Relaxed crystal structures

SbOCl (P4/nmm), relaxed in r2SCAN+D4:
{"group": "P4/nmm", "origin": 2, "cell": {"a": 3.763, "c": 7.561}, "sites": [["Sb", "2c", 0.25, 0.25, 0.1612], ["O", "2a", 0.75, 0.25, 0], ["Cl", "2c", 0.25, 0.25, 0.6611]]}

BiOF (P4/nmm), relaxed in r2SCAN+D4:
{"group": "P4/nmm", "origin": 2, "cell": {"a": 3.732, "c": 6.189}, "sites": [["Bi", "2c", 0.25, 0.25, 0.2086], ["O", "2a", 0.75, 0.25, 0], ["F", "2c", 0.25, 0.25, 0.6524]]}

AsOCl (P4/nmm), relaxed in r2SCAN+D4:
{"group": "P4/nmm", "origin": 2, "cell": {"a": 3.517, "c": 7.653}, "sites": [["As", "2c", 0.25, 0.25, 0.1467], ["O", "2a", 0.75, 0.25, 0], ["Cl", "2c", 0.25, 0.25, 0.6729]]}

NbON (P4/nmm), relaxed in r2SCAN+D4:
{"group": "P4/nmm", "origin": 2, "cell": {"a": 3.9, "c": 4.661}, "sites": [["Nb", "2c", 0.25, 0.25, 0.1709], ["N", "2a", 0.75, 0.25, 0], ["O", "2c", 0.25, 0.25, 0.5431]]}

TiO2 (P4/nmm), relaxed in r2SCAN+D4:
{"group": "P4/nmm", "origin": 2, "cell": {"a": 3.849, "c": 4.237}, "sites": [["Ti", "2c", 0.25, 0.25, 0.168], ["O", "2a", 0.75, 0.25, 0], ["O", "2c", 0.25, 0.25, 0.5551]]}

VON (P4/nmm), relaxed in r2SCAN+D4:
{"group": "P4/nmm", "origin": 2, "cell": {"a": 3.696, "c": 5.146}, "sites": [["V", "2c", 0.25, 0.25, 0.1279], ["N", "2a", 0.75, 0.25, 0], ["O", "2c", 0.25, 0.25, 0.4316]]}
